Relaxed point defects in SnS2 (P63mc)

Each is one defect in a periodic cell, named by the atoms that it adds and removes. Nearby atoms may have rearranged, and its site needn't be the most stable one. Unless it was free, the lattice is the bulk crystal's, which may come from another functional.

Y in place of one Sn atom (S36Sn17Y, charge +1), relaxed in r2SCAN+rVV10:
54
Lattice="10.9826 0 0 5.4913 9.5112 0 0 0 11.9437" pbc="T T T"
Sn 5.489 5.285 0.025
Sn 14.569 8.447 0.002
Sn 8.973 5.281 0.237
Sn 7.23 8.301 0.245
Y 10.946 2.095 0.707
S 3.553 0.077 1.337
S 10.991 6.214 1.337
S 5.479 3.138 1.425
S 14.603 6.354 1.423
S 12.668 9.434 1.45
S 2.126 3.347 1.594
S 8.838 3.266 1.691
S 7.251 6.299 1.67
S 5.418 9.193 1.697
S 11.008 2.132 4.437
S 3.713 2.102 4.463
S 7.334 2.112 4.484
S 5.516 5.304 4.455
S 9.17 5.319 4.49
S 12.832 5.339 4.468
S 7.364 8.455 4.486
S 10.984 8.459 4.523
S 14.646 8.469 4.489
Sn 1.861 1.063 5.907
Sn 9.158 1.062 5.936
Sn 3.69 4.241 5.89
Sn 7.334 4.233 5.935
Sn 11.004 4.251 5.91
Sn 5.506 7.41 5.936
Sn 5.504 1.067 5.975
Sn 9.161 7.403 5.996
Sn 12.824 7.407 5.979
S 1.862 3.185 7.325
S 0.015 0.023 7.386
S 3.65 0.013 7.434
S 7.327 0.004 7.43
S 5.5 3.191 7.402
S 9.178 3.171 7.385
S 3.685 6.336 7.398
S 7.308 6.33 7.416
S 10.985 6.32 7.438
S 5.405 1.048 10.406
S 1.526 1.799 10.352
S 11.47 3.581 10.351
S 3.834 4.326 10.37
S 12.764 7.326 10.404
S 7.41 4.236 10.524
S 5.548 7.47 10.53
S 9.14 1.048 10.642
S 9.034 7.327 10.55
Sn 12.909 5.227 11.847
Sn 10.927 8.424 11.825
Sn 7.275 2.056 11.942
Sn 3.658 2.23 11.853

Y in place of one Sn atom (S36Sn17Y, atomic moments summing to 0.7 μB), relaxed in r2SCAN+rVV10:
54
Lattice="10.9826 0 0 5.4913 9.5112 0 0 0 11.9437" pbc="T T T"
Sn 7.311 2.115 0.015
Sn 5.495 5.283 0.003
Sn 9.157 5.283 0.016
Sn 14.632 8.437 0
Y 10.977 2.111 0.066
S 3.658 0.007 1.456
S 1.963 3.25 1.51
S 5.484 3.17 1.463
S 9.017 3.243 1.533
S 10.988 6.343 1.484
S 14.64 6.347 1.459
S 7.323 6.355 1.457
S 5.48 9.355 1.524
S 12.796 9.504 1.47
S 3.661 2.128 4.496
S 7.337 2.119 4.507
S 10.996 2.13 4.508
S 5.5 5.293 4.504
S 9.172 5.291 4.499
S 12.815 5.287 4.493
S 7.332 8.472 4.501
S 10.997 8.458 4.501
S 14.652 8.471 4.502
Sn 1.835 1.065 5.972
Sn 5.489 1.061 5.956
Sn 9.164 1.061 5.974
Sn 3.656 4.236 5.963
Sn 7.331 4.235 5.962
Sn 10.988 4.234 5.978
Sn 5.495 7.406 5.964
Sn 9.154 7.397 5.962
Sn 12.827 7.39 5.962
S 0.006 0 7.445
S 1.829 3.166 7.446
S 5.487 3.174 7.417
S 9.15 3.169 7.442
S 3.665 6.339 7.434
S 7.314 6.342 7.429
S 10.98 6.347 7.431
S 9.152 9.504 7.425
S 12.809 9.504 7.416
S 1.923 0.998 10.451
S 5.49 1.041 10.489
S 9.047 0.993 10.465
S 3.663 4.234 10.465
S 7.318 4.217 10.479
S 10.987 4.326 10.452
S 5.476 7.374 10.463
S 9.14 7.375 10.484
S 12.812 7.387 10.479
Sn 3.67 2.121 11.926
Sn 12.818 5.299 11.941
Sn 7.304 8.441 11.927
Sn 10.97 8.435 11.942

Y in place of one Sn atom (S76Sn37Y, charge -1), relaxed in r2SCAN+rVV10:
114
Lattice="-3.6609 -6.3408 11.9437 -9.1522 -3.1704 -11.9437 1.8304 -15.852 0" pbc="T T T"
S -7.325 -12.664 -10.464
S -7.32 -19.188 -10.421
S -7.326 -16.908 -7.442
S -9.152 -13.73 -7.44
S -5.495 -13.733 -7.44
S -7.322 -10.568 -7.442
S -9.16 -7.397 -7.435
S -5.493 -7.397 -7.435
S -7.322 -4.231 -7.435
Sn -9.158 -17.964 -5.978
Sn -5.494 -17.966 -5.976
Sn -7.324 -14.794 -5.976
Sn -3.665 -14.797 -5.98
Sn -9.151 -11.623 -5.972
Sn -5.495 -11.625 -5.971
Sn -7.325 -8.456 -5.976
Sn -9.157 -5.284 -5.97
Sn -5.494 -5.284 -5.968
S -9.152 -22.192 -4.493
S -7.326 -19.019 -4.508
S -5.496 -15.852 -4.509
S -1.843 -15.854 -4.508
S -9.155 -15.85 -4.51
S -7.324 -12.683 -4.503
S -3.666 -12.685 -4.505
S -9.147 -9.515 -4.507
S -5.494 -9.511 -4.506
S -7.326 -6.344 -4.505
S -3.663 -6.341 -4.504
S -5.496 -3.17 -4.504
S -7.312 -21.124 -1.467
S -5.483 -17.965 -1.463
S -1.844 -17.985 -1.456
S -9.133 -17.943 -1.457
S -0.115 -14.861 -1.489
S -10.991 -14.802 -1.466
S -7.323 -14.795 -1.46
S -3.689 -14.784 -1.454
S -9.143 -11.657 -1.458
S -5.495 -11.613 -1.464
S -1.845 -11.62 -1.467
S -10.869 -8.524 -1.487
S -7.301 -8.454 -1.456
S -3.654 -8.45 -1.466
S -5.493 -5.289 -1.465
S -1.834 -5.279 -1.467
Y -10.983 -23.244 0.049
Sn -9.154 -20.077 0.007
Sn -5.495 -20.082 0.005
Sn -10.979 -16.911 0.003
Sn -7.314 -16.906 0.004
Sn -3.661 -16.903 0.003
Sn 0 -16.911 0.005
Sn -9.156 -13.751 0.004
Sn -5.502 -13.729 0.004
Sn -1.83 -13.739 0.01
Sn -10.979 -10.571 0.008
Sn -7.328 -10.569 0.003
Sn -3.655 -10.566 0.005
Sn -0.003 -10.565 0.004
Sn -9.154 -7.394 0.006
Sn -5.483 -7.406 0
Sn -1.826 -7.384 0
Sn -3.672 -4.231 0
Sn -0.003 -4.225 0.006
S -9.007 -22.107 1.53
S -7.308 -18.996 1.466
S -3.67 -19.019 1.47
S -9.147 -15.856 1.475
S -1.844 -15.863 1.48
S -5.494 -15.845 1.471
S -10.966 -12.71 1.467
S -7.33 -12.685 1.472
S -3.692 -12.681 1.464
S -0.146 -12.593 1.528
S -9.136 -9.516 1.481
S -5.489 -9.52 1.47
S -1.841 -9.473 1.465
S -7.286 -6.348 1.463
S -3.66 -6.343 1.464
S 0.009 -6.333 1.474
S -1.856 -3.198 1.464
S -7.324 -23.255 4.501
S -5.49 -20.079 4.51
S -7.323 -16.91 4.511
S -3.664 -16.914 4.514
S -0.012 -16.915 4.512
S -5.494 -13.739 4.509
S -1.839 -13.737 4.501
S -7.323 -10.569 4.509
S -3.663 -10.563 4.508
S -5.491 -7.395 4.512
S -1.834 -7.393 4.512
S -3.665 -4.225 4.52
Sn -3.664 -21.136 5.984
Sn -5.493 -17.967 5.98
Sn -1.834 -17.963 5.989
Sn -7.323 -14.796 5.974
Sn -3.661 -14.795 5.973
Sn -5.493 -11.623 5.972
Sn -1.831 -11.623 5.965
Sn -7.327 -8.453 5.971
Sn -3.662 -8.451 5.979
Sn -1.833 -5.283 5.983
S -5.493 -15.849 7.442
S -1.832 -15.839 7.441
S -3.662 -12.677 7.436
S -5.496 -9.51 7.439
S -1.831 -9.514 7.438
S -3.666 -19.023 7.453
S -3.663 -6.341 7.452
S -1.832 -17.828 10.452
S -3.672 -14.772 10.486
S -3.657 -8.469 10.478
